Relaxed structures from a DFT study of gaseous CaS; name: calcium monosulfide

They can include metastable forms and fragments. An ion may have rearranged or come apart. Learned potentials proposed many of the starting structures.

The neutral form of CaS (1 Ca and 1 S atoms, singlet), relaxed in ωB97X-D3(BJ):
2
pbc="F F F"
Ca 0.898 -0.3 -0.64
S -0.898 0.3 0.64

The cation of CaS (1 Ca and 1 S atoms, charge +1, doublet), relaxed in ωB97X-D3(BJ):
2
pbc="F F F"
Ca 0.946 -0.296 -0.706
S -0.946 0.296 0.706

The anion of CaS (1 Ca and 1 S atoms, charge -1, doublet), relaxed in ωB97X-D3(BJ):
2
pbc="F F F"
Ca 0.926 -0.29 -0.691
S -0.926 0.29 0.691
